Relaxed structures: Fm-3m Ag(111) on I-42m Ag2BaGeS4(110)

16 cells of Ag(111) on 3 of Ag2BaGeS4(110), with [2-1-1] along [1-10]; the film is strained by +3.9% and −3.7% in the plane and +0.1% along its normal. The learned potential PET-MAD placed the film on the substrate, for up to three pairs of terminations. DFT then relaxed up to 6 Å on each side of the interface, with the rest of the substrate held and the rest of the film rigid, and the same atoms of each slab alone.

The interface (Ag110Ba15Ge15S60), relaxed in r2SCAN+rVV10:
200
Lattice="-7.4117 6.1553 0 -3.9618 -12.3105 0 0 0 48" pbc="T T F"
S -9.789 -3.906 6.729
S -3.527 -3.906 6.729
S -4.677 2.249 6.729
Ag -8.374 -5.809 6.877
Ag -2.113 -5.809 6.877
Ag -3.263 0.346 6.877
S -5.467 -9.515 8.559
S -6.617 -3.36 8.559
Ge -8.824 -3.175 8.579
Ge -2.562 -3.175 8.579
S -7.767 2.795 8.559
Ge -3.712 2.98 8.579
Ba -5.047 -6.22 8.735
Ba -6.197 -0.064 8.735
Ba -7.347 6.091 8.735
S -8.156 -7.172 8.797
S -9.306 -1.017 8.797
S -3.044 -1.017 8.797
S -9.636 -4.084 10.459
S -3.374 -4.083 10.459
S -4.524 2.072 10.459
Ag -4.843 -9.582 11.004
Ag -5.993 -3.427 11.004
Ag -7.143 2.728 11.004
Ag -7.982 -5.831 11.146
Ag -9.132 0.324 11.146
Ag -2.87 0.324 11.146
S -5.899 -7.153 11.66
S -7.049 -0.998 11.66
S -0.787 -0.998 11.66
S -4.57 -10.18 13.47
S -9.167 -6.362 13.47
S -2.905 -6.362 13.47
Ge -5.112 -6.155 13.47
S -5.72 -4.024 13.47
Ba -8.818 -3.078 13.47
Ba -2.556 -3.078 13.47
S -4.055 -0.206 13.47
Ge -6.262 0 13.47
Ge 0 0 13.47
S -6.87 2.131 13.47
Ba -3.706 3.078 13.47
S -5.911 -7.118 15.299
S -7.061 -0.962 15.299
S -0.799 -0.962 15.299
Ag -4.537 -9.233 15.878
Ag -8.243 -6.155 15.878
Ag -1.981 -6.155 15.878
Ag -5.687 -3.078 15.878
Ag -3.131 0 15.878
Ag -6.837 3.078 15.878
S -9.617 -4.04 16.458
S -3.355 -4.04 16.458
S -4.505 2.115 16.458
S -5.461 -9.439 18.287
S -8.276 -7.102 18.287
Ba -5.112 -6.155 18.287
S -6.611 -3.284 18.287
Ge -8.818 -3.078 18.287
Ge -2.556 -3.078 18.287
S -9.426 -0.947 18.287
S -3.164 -0.947 18.287
Ba -6.262 0 18.287
Ba 0 0 18.287
S -7.761 2.871 18.287
Ge -3.706 3.078 18.287
S -9.617 -4.04 20.116
S -3.355 -4.04 20.116
S -4.505 2.115 20.116
Ag -4.537 -9.233 20.695
Ag -8.243 -6.155 20.695
Ag -1.981 -6.155 20.695
Ag -5.687 -3.078 20.695
Ag -3.131 0 20.695
Ag -6.837 3.078 20.695
S -5.911 -7.118 21.275
S -7.061 -0.962 21.275
S -0.799 -0.962 21.275
S -4.57 -10.18 23.104
S -9.167 -6.362 23.104
S -2.905 -6.362 23.104
Ge -5.112 -6.155 23.104
S -5.72 -4.024 23.104
Ba -8.818 -3.078 23.104
Ba -2.556 -3.078 23.104
S -4.055 -0.206 23.104
Ge -6.262 0 23.104
Ge 0 0 23.104
S -6.87 2.131 23.104
Ba -3.706 3.078 23.104
S -5.907 -7.137 24.919
S -7.05 -0.979 24.93
S -0.788 -0.983 24.925
Ag -8.03 -5.813 25.417
Ag -9.209 0.308 25.44
Ag -2.945 0.284 25.45
Ag -4.842 -9.547 25.591
Ag -5.99 -3.348 25.638
Ag -7.152 2.784 25.621
S -3.41 -3.96 26.045
S -4.587 2.141 26.047
S -9.665 -3.99 26.067
S -8.16 -7.028 27.752
Ba -4.967 -6.27 27.849
S -9.302 -0.841 27.795
S -3.021 -0.81 27.839
Ba -11.201 -6.262 27.864
Ge -8.874 -3.017 27.908
Ge -2.621 -2.984 27.882
Ba -6.139 -0.124 27.92
Ge -3.768 3.113 27.865
S -5.533 -9.517 28.032
S -6.699 -3.38 28.111
S -7.849 2.793 28.088
S -3.757 -3.911 29.566
S -4.733 2.147 29.63
S -9.936 -3.891 29.669
Ag -9.025 0.755 29.743
Ag -7.717 -5.643 29.76
Ag -2.413 0.767 29.753
Ag -9.76 -2.093 31.748
Ag -4.387 -10.651 31.796
Ag -1.32 -3.377 31.849
Ag -6.93 -2.554 31.832
Ag -5.174 -7.891 31.85
Ag -7.979 -7.471 31.876
Ag -3.25 -5.642 31.949
Ag -6.043 -5.232 31.91
Ag -4.135 -2.873 31.881
Ag -4.974 -0.211 31.886
Ag -5.984 2.509 31.893
Ag -6.826 5.194 31.88
Ag -8.912 -4.788 32.007
Ag -2.179 -0.693 31.988
Ag -7.731 0.099 31.988
Ag -3.155 2.159 31.964
Ag -5.6 -9.489 34.221
Ag -3.691 -7.207 34.211
Ag -6.497 -6.816 34.247
Ag -9.312 -6.425 34.247
Ag -4.566 -4.497 34.234
Ag -7.373 -4.108 34.245
Ag -10.228 -3.718 34.206
Ag -2.672 -2.23 34.25
Ag -5.481 -1.803 34.196
Ag -8.312 -1.47 34.226
Ag -4.46 3.207 34.236
Ag -7.279 3.586 34.207
Ag -1.742 -4.901 34.251
Ag -0.72 0.143 34.252
Ag -3.54 0.495 34.255
Ag -6.324 0.908 34.258
Ag -4.11 -8.791 36.571
Ag -6.921 -8.406 36.571
Ag -2.193 -6.482 36.571
Ag -5.004 -6.098 36.571
Ag -7.816 -5.713 36.571
Ag -10.627 -5.328 36.571
Ag -3.087 -3.789 36.571
Ag -5.899 -3.405 36.571
Ag -8.71 -3.02 36.571
Ag -1.171 -1.481 36.571
Ag -3.982 -1.096 36.571
Ag -6.793 -0.712 36.571
Ag -2.065 1.212 36.571
Ag -4.876 1.596 36.571
Ag -7.688 1.981 36.571
Ag -5.771 4.29 36.571
Ag -4.524 -10.395 38.907
Ag -2.607 -8.087 38.907
Ag -5.418 -7.702 38.907
Ag -8.23 -7.317 38.907
Ag -3.501 -5.394 38.907
Ag -6.313 -5.009 38.907
Ag -9.124 -4.625 38.907
Ag -1.585 -3.086 38.907
Ag -4.396 -2.701 38.907
Ag -7.207 -2.316 38.907
Ag -2.479 -0.393 38.907
Ag -5.29 -0.008 38.907
Ag -8.102 0.377 38.907
Ag -3.374 2.3 38.907
Ag -6.185 2.685 38.907
Ag -7.079 5.378 38.907
Ag -5.824 -9.315 41.264
Ag -3.907 -7.007 41.264
Ag -6.718 -6.622 41.264
Ag -9.529 -6.237 41.264
Ag -1.99 -4.699 41.264
Ag -4.801 -4.314 41.264
Ag -7.612 -3.929 41.264
Ag -10.424 -3.544 41.264
Ag -2.884 -2.006 41.264
Ag -5.696 -1.621 41.264
Ag -8.507 -1.236 41.264
Ag -0.967 0.303 41.264
Ag -3.779 0.687 41.264
Ag -6.59 1.072 41.264
Ag -4.673 3.38 41.264
Ag -7.485 3.765 41.264

The strained slab of Fm-3m Ag(111) alone (Ag80), relaxed in r2SCAN+rVV10:
80
Lattice="-7.4117 6.1553 0 -3.9618 -12.3105 0 0 0 22.4" pbc="T T F"
Ag -4.275 -10.588 6.506
Ag -5.17 -7.895 6.505
Ag -7.982 -7.511 6.507
Ag -3.255 -5.587 6.508
Ag -6.067 -5.203 6.513
Ag -8.876 -4.816 6.505
Ag -1.337 -3.278 6.507
Ag -4.147 -2.894 6.508
Ag -6.959 -2.509 6.51
Ag -9.77 -2.123 6.508
Ag -2.23 -0.586 6.507
Ag -5.043 -0.201 6.509
Ag -7.854 0.184 6.507
Ag -3.124 2.108 6.508
Ag -5.937 2.491 6.507
Ag -6.831 5.185 6.507
Ag -5.583 -9.501 8.861
Ag -3.667 -7.194 8.862
Ag -6.48 -6.809 8.861
Ag -9.29 -6.423 8.861
Ag -1.751 -4.884 8.862
Ag -4.561 -4.5 8.864
Ag -7.375 -4.116 8.864
Ag -10.185 -3.731 8.862
Ag -2.644 -2.191 8.862
Ag -5.454 -1.808 8.864
Ag -8.266 -1.422 8.863
Ag -0.727 0.117 8.862
Ag -3.54 0.502 8.863
Ag -6.351 0.885 8.862
Ag -4.433 3.194 8.862
Ag -7.244 3.578 8.862
Ag -4.09 -8.79 11.202
Ag -6.902 -8.406 11.202
Ag -2.173 -6.482 11.202
Ag -4.985 -6.097 11.202
Ag -7.796 -5.713 11.202
Ag -10.607 -5.328 11.202
Ag -3.068 -3.789 11.202
Ag -5.879 -3.404 11.202
Ag -8.691 -3.02 11.202
Ag -1.151 -1.481 11.202
Ag -3.962 -1.096 11.202
Ag -6.774 -0.712 11.202
Ag -2.045 1.212 11.202
Ag -4.857 1.597 11.202
Ag -7.668 1.981 11.202
Ag -5.751 4.29 11.202
Ag -4.504 -10.395 13.539
Ag -5.399 -7.702 13.539
Ag -8.21 -7.317 13.539
Ag -3.482 -5.394 13.539
Ag -6.293 -5.009 13.539
Ag -9.105 -4.624 13.539
Ag -1.565 -3.085 13.539
Ag -4.376 -2.701 13.539
Ag -7.188 -2.316 13.539
Ag -9.999 -1.931 13.539
Ag -2.459 -0.393 13.539
Ag -5.271 -0.008 13.539
Ag -8.082 0.377 13.539
Ag -3.354 2.3 13.539
Ag -6.165 2.685 13.539
Ag -7.06 5.378 13.539
Ag -5.804 -9.315 15.895
Ag -3.887 -7.007 15.895
Ag -6.698 -6.622 15.895
Ag -9.51 -6.237 15.895
Ag -1.97 -4.698 15.895
Ag -4.781 -4.314 15.895
Ag -7.593 -3.929 15.895
Ag -10.404 -3.544 15.895
Ag -2.864 -2.005 15.895
Ag -5.676 -1.621 15.895
Ag -8.487 -1.236 15.895
Ag -0.948 0.303 15.895
Ag -3.759 0.688 15.895
Ag -6.57 1.072 15.895
Ag -4.653 3.381 15.895
Ag -7.465 3.765 15.895
